Relaxed surfaces of NaCaBiPbMn6O16 (Pm)

Miller indices refer to the conventional cell with roughly a = 11.6 Å, b = 5.8 Å, c = 5.0 Å, beta = 109.6°. A slab's termination, or an adsorbate's site, needn't be the most stable one. Unless it was free, the lattice is the bulk crystal's, which may come from another functional.

A (100) slab (1 Bi, 1 Ca, 6 Mn, 1 Na, 16 O and 1 Pb atoms, net moment 18 μB), relaxed in r2SCAN+rVV10+U with the first 10 atoms held:
26
Lattice="4.9702 0 0 0 5.7914 0 0 0 24.7237" pbc="T T F"
O 2.577 0 10.733
O 4.96 1.296 10.788
O 2.825 2.896 10.782
O 4.96 4.495 10.788
Na 0.952 2.896 12.115
Ca 4.072 0 12.646
O 2.162 0 13.891
O 4.962 1.586 13.956
O 2.412 2.896 13.965
O 4.962 4.206 13.956
Bi 0.964 2.896 7.68
O 4.058 2.896 8.609
O 1.791 1.339 8.728
O 1.791 4.452 8.728
O 4.258 0 8.77
Mn 0.843 0 9.808
Mn 3.418 1.477 9.787
Mn 3.418 4.314 9.787
Mn 1.568 1.424 14.96
Mn 4.081 2.896 14.955
Mn 1.568 4.367 14.96
O 3.165 1.566 15.948
O 0.727 2.896 15.943
O 3.165 4.225 15.948
O 0.968 0 16.048
Pb 4.01 0 17.209
